Relaxed structures: Fm-3m CaS(100) on Immm CsS(101)

9 cells of CaS(100) on 4 of CsS(101), with [01-2] along [11-1]; the film is strained by +4.6% and −1.1% in the plane and −0.5% along its normal. The learned potential PET-MAD placed the film on the substrate, for up to three pairs of terminations. DFT then relaxed up to 6 Å on each side of the interface, with the rest of the substrate held and the rest of the film rigid, and the same atoms of each slab alone.

The interface (63 Ca, 40 Cs and 103 S atoms), relaxed in r2SCAN+rVV10:
206
Lattice="12.6108 0 0 -4.0872 11.9301 0 0 0 53.76" pbc="T T F"
Cs -0.369 4.771 7.414
Cs 5.936 4.771 7.414
Cs -2.413 10.736 7.414
Cs 3.893 10.736 7.414
S 1.467 2.15 8.533
S 7.773 2.15 8.533
S 2.705 3.867 8.518
S 9.01 3.867 8.518
S -0.577 8.115 8.533
S 5.729 8.115 8.533
S 0.661 9.832 8.518
S 6.966 9.832 8.518
Cs 4.609 1.216 9.685
Cs 10.915 1.216 9.685
Cs 2.565 7.181 9.685
Cs 8.871 7.181 9.685
Cs 1.7 3.295 11.781
Cs 8.006 3.295 11.781
Cs -0.343 9.26 11.781
Cs 5.962 9.26 11.781
S 3.603 0.637 12.964
S 9.909 0.637 12.964
S 4.827 2.35 12.964
S 11.132 2.35 12.964
S 1.56 6.602 12.964
S 7.865 6.602 12.964
S 2.783 8.315 12.964
S 9.089 8.315 12.964
Cs -1.615 5.659 14.139
Cs 4.69 5.659 14.139
Cs -3.659 11.624 14.139
Cs 2.646 11.624 14.139
Cs 3.785 1.801 16.232
Cs 10.09 1.801 16.232
Cs 1.741 7.766 16.232
Cs 8.047 7.766 16.232
S 0.61 0.858 17.408
S 6.915 0.858 17.408
S 3.648 5.11 17.408
S 9.953 5.11 17.408
S -1.434 6.823 17.408
S 4.872 6.823 17.408
S 1.604 11.075 17.408
S 7.91 11.075 17.408
Cs 0.473 4.167 18.583
Cs 6.778 4.167 18.583
Cs -1.571 10.132 18.583
Cs 4.735 10.132 18.583
Cs 5.873 0.309 20.676
Cs 12.178 0.309 20.676
Cs 3.83 6.274 20.676
Cs 10.135 6.274 20.676
S -0.569 3.618 21.852
S 5.736 3.618 21.852
S 0.655 5.331 21.852
S 6.96 5.331 21.852
S -2.613 9.583 21.852
S 3.693 9.583 21.852
S -1.389 11.296 21.852
S 4.916 11.296 21.852
Cs 0.572 8.643 22.607
Cs 6.843 8.582 22.702
Cs 2.588 2.675 22.829
Cs 8.865 2.664 22.917
Cs 6 4.731 25.231
Cs -2.25 10.504 25.229
Cs 4.034 10.577 25.207
Cs -0.107 4.522 25.259
S -0.196 7.794 25.635
S 7.225 9.612 25.788
Cs 4.962 0.851 25.858
S 1.708 1.766 25.89
S 9.294 3.761 26.053
Cs 9.218 6.989 26.242
S 5.964 7.998 26.199
S 0.82 9.534 26.192
Cs 2.892 6.905 26.331
Cs 11.058 0.975 26.419
S 7.885 2.244 26.36
S 2.947 3.377 26.411
S 5.843 0.709 29.234
Ca 3.224 2.221 29.192
Ca 7.147 3.299 29.243
S 4.534 4.83 29.246
Ca 0.574 9.93 29.239
Ca 5.751 7.468 29.312
S 3.152 8.672 29.343
S -1.972 11.326 29.296
S 0.664 3.429 29.397
S 8.267 6.078 29.354
S -0.661 7.306 29.374
S 6.902 10.126 29.439
S 9.704 1.984 29.476
Ca 10.754 4.674 29.488
Ca 4.333 11.35 29.541
Ca 1.891 6.003 29.589
Ca 9.438 8.768 29.568
Ca 12.26 0.736 29.651
Ca 5.829 0.755 32.13
S 3.309 2.1 32.114
S 7.063 3.379 32.129
Ca 4.547 4.724 32.132
S 0.593 10.015 32.149
Ca 9.609 2.074 32.238
Ca 0.756 3.398 32.226
S 10.796 4.724 32.235
Ca 8.23 6.036 32.185
Ca -0.618 7.382 32.205
S 5.704 7.384 32.177
Ca 3.143 8.699 32.188
S 9.448 8.713 32.249
Ca 6.878 10.02 32.236
Ca -1.907 11.364 32.178
S 4.31 11.352 32.241
S 12.206 0.74 32.298
S 1.956 6.043 32.251
S 5.869 0.748 35.023
Ca 12.174 0.748 35.023
Ca 3.313 2.073 35.023
S 9.618 2.073 35.023
S 0.757 3.399 35.023
Ca 7.062 3.399 35.023
S 4.506 4.724 35.023
Ca 10.812 4.724 35.023
Ca 1.951 6.05 35.023
S 8.256 6.05 35.023
S -0.605 7.376 35.023
Ca 5.7 7.376 35.023
S 3.144 8.701 35.023
Ca 9.45 8.701 35.023
Ca 0.588 10.027 35.023
S 6.893 10.027 35.023
S -1.968 11.352 35.023
Ca 4.338 11.352 35.023
Ca 5.869 0.748 37.852
S 12.174 0.748 37.852
S 3.313 2.073 37.852
Ca 9.618 2.073 37.852
Ca 0.757 3.399 37.852
S 7.062 3.399 37.852
Ca 4.506 4.724 37.852
S 10.812 4.724 37.852
S 1.951 6.05 37.852
Ca 8.256 6.05 37.852
Ca -0.605 7.376 37.852
S 5.7 7.376 37.852
Ca 3.144 8.701 37.852
S 9.45 8.701 37.852
S 0.588 10.027 37.852
Ca 6.893 10.027 37.852
Ca -1.968 11.352 37.852
S 4.338 11.352 37.852
S 5.869 0.748 40.681
Ca 12.174 0.748 40.681
Ca 3.313 2.073 40.681
S 9.618 2.073 40.681
S 0.757 3.399 40.681
Ca 7.062 3.399 40.681
S 4.506 4.724 40.681
Ca 10.812 4.724 40.681
Ca 1.951 6.05 40.681
S 8.256 6.05 40.681
S -0.605 7.376 40.681
Ca 5.7 7.376 40.681
S 3.144 8.701 40.681
Ca 9.45 8.701 40.681
Ca 0.588 10.027 40.681
S 6.893 10.027 40.681
S -1.968 11.352 40.681
Ca 4.338 11.352 40.681
Ca 5.873 0.747 43.521
S 12.175 0.746 43.487
S 3.313 2.072 43.487
Ca 9.622 2.073 43.521
Ca 0.761 3.398 43.521
S 7.063 3.398 43.487
Ca 4.51 4.724 43.521
S 10.812 4.723 43.487
S 1.951 6.049 43.487
Ca 8.26 6.049 43.521
Ca -0.602 7.375 43.521
S 5.7 7.374 43.487
Ca 3.148 8.7 43.521
S 9.45 8.7 43.487
S 0.589 10.025 43.487
Ca 6.897 10.026 43.521
Ca -1.964 11.352 43.521
S 4.338 11.351 43.487
S 5.873 0.745 46.342
Ca 12.179 0.744 46.257
Ca 3.318 2.069 46.257
S 9.622 2.071 46.342
S 0.761 3.396 46.342
Ca 7.067 3.395 46.257
S 4.51 4.722 46.342
Ca 10.816 4.72 46.257
Ca 1.955 6.046 46.257
S 8.26 6.047 46.342
S -0.601 7.373 46.342
Ca 5.705 7.372 46.257
S 3.148 8.698 46.342
Ca 9.454 8.697 46.257
Ca 0.593 10.023 46.257
S 6.897 10.024 46.342
S -1.964 11.35 46.342
Ca 4.342 11.348 46.257

The strained slab of Fm-3m CaS(100) alone (63 Ca and 63 S atoms), relaxed in r2SCAN+rVV10:
126
Lattice="12.6108 0 0 -4.0872 11.9301 0 0 0 30.24" pbc="T T F"
S 5.877 0.744 6.629
S 9.626 2.071 6.63
S 0.766 3.397 6.63
S 4.515 4.723 6.629
S 8.264 6.047 6.629
S -0.597 7.373 6.63
S 3.153 8.699 6.629
S 6.902 10.024 6.63
S -1.96 11.35 6.629
Ca 12.185 0.742 6.717
Ca 3.323 2.071 6.718
Ca 7.071 3.392 6.717
Ca 10.82 4.721 6.717
Ca 1.959 6.044 6.717
Ca 5.71 7.371 6.716
Ca 9.459 8.698 6.717
Ca 0.598 10.021 6.717
Ca 4.348 11.349 6.717
Ca 5.875 0.746 9.452
S 12.179 0.747 9.484
S 3.319 2.072 9.484
Ca 9.626 2.071 9.452
Ca 0.763 3.397 9.452
S 7.068 3.398 9.484
Ca 4.513 4.721 9.452
S 10.818 4.725 9.483
S 1.956 6.049 9.484
Ca 8.263 6.048 9.452
Ca -0.598 7.374 9.452
S 5.705 7.374 9.483
Ca 3.151 8.699 9.452
S 9.455 8.7 9.484
S 0.594 10.027 9.484
Ca 6.9 10.024 9.453
Ca -1.961 11.35 9.452
S 4.343 11.352 9.484
S 5.875 0.749 12.292
Ca 12.18 0.749 12.292
Ca 3.319 2.074 12.292
S 9.624 2.074 12.292
S 0.763 3.4 12.292
Ca 7.068 3.4 12.292
S 4.512 4.725 12.292
Ca 10.818 4.725 12.292
Ca 1.956 6.051 12.292
S 8.262 6.051 12.292
S -0.6 7.376 12.292
Ca 5.706 7.376 12.292
S 3.15 8.702 12.292
Ca 9.455 8.702 12.292
Ca 0.594 10.027 12.292
S 6.899 10.027 12.292
S -1.962 11.353 12.292
Ca 4.343 11.353 12.292
Ca 5.875 0.749 15.121
S 12.18 0.749 15.121
S 3.319 2.074 15.121
Ca 9.624 2.074 15.121
Ca 0.763 3.4 15.121
S 7.068 3.4 15.121
Ca 4.512 4.725 15.121
S 10.818 4.725 15.121
S 1.956 6.051 15.121
Ca 8.262 6.051 15.121
Ca -0.6 7.376 15.121
S 5.706 7.376 15.121
Ca 3.15 8.702 15.121
S 9.455 8.702 15.121
S 0.594 10.027 15.121
Ca 6.899 10.027 15.121
Ca -1.962 11.353 15.121
S 4.343 11.353 15.121
S 5.875 0.749 17.95
Ca 12.18 0.749 17.95
Ca 3.319 2.074 17.95
S 9.624 2.074 17.95
S 0.763 3.4 17.95
Ca 7.068 3.4 17.95
S 4.512 4.725 17.95
Ca 10.818 4.725 17.95
Ca 1.956 6.051 17.95
S 8.262 6.051 17.95
S -0.6 7.376 17.95
Ca 5.706 7.376 17.95
S 3.15 8.702 17.95
Ca 9.455 8.702 17.95
Ca 0.594 10.027 17.95
S 6.899 10.027 17.95
S -1.962 11.353 17.95
Ca 4.343 11.353 17.95
Ca 5.878 0.748 20.79
S 12.18 0.747 20.755
S 3.319 2.073 20.755
Ca 9.628 2.073 20.79
Ca 0.766 3.399 20.79
S 7.069 3.398 20.755
Ca 4.516 4.725 20.79
S 10.818 4.724 20.755
S 1.957 6.05 20.755
Ca 8.265 6.05 20.79
Ca -0.596 7.376 20.79
S 5.706 7.375 20.755
Ca 3.154 8.701 20.79
S 9.456 8.701 20.755
S 0.594 10.026 20.755
Ca 6.903 10.027 20.79
Ca -1.958 11.352 20.79
S 4.344 11.352 20.755
Ca 12.185 0.744 23.526
Ca 3.323 2.07 23.526
Ca 7.073 3.396 23.526
Ca 10.822 4.721 23.526
Ca 1.961 6.047 23.526
Ca 5.71 7.372 23.526
Ca 9.46 8.698 23.526
Ca 0.599 10.024 23.526
Ca 4.348 11.349 23.526
S 5.879 0.746 23.611
S 9.628 2.071 23.611
S 0.767 3.397 23.611
S 4.516 4.722 23.611
S 8.266 6.048 23.611
S -0.596 7.374 23.611
S 3.154 8.699 23.611
S 6.903 10.025 23.611
S -1.958 11.35 23.611
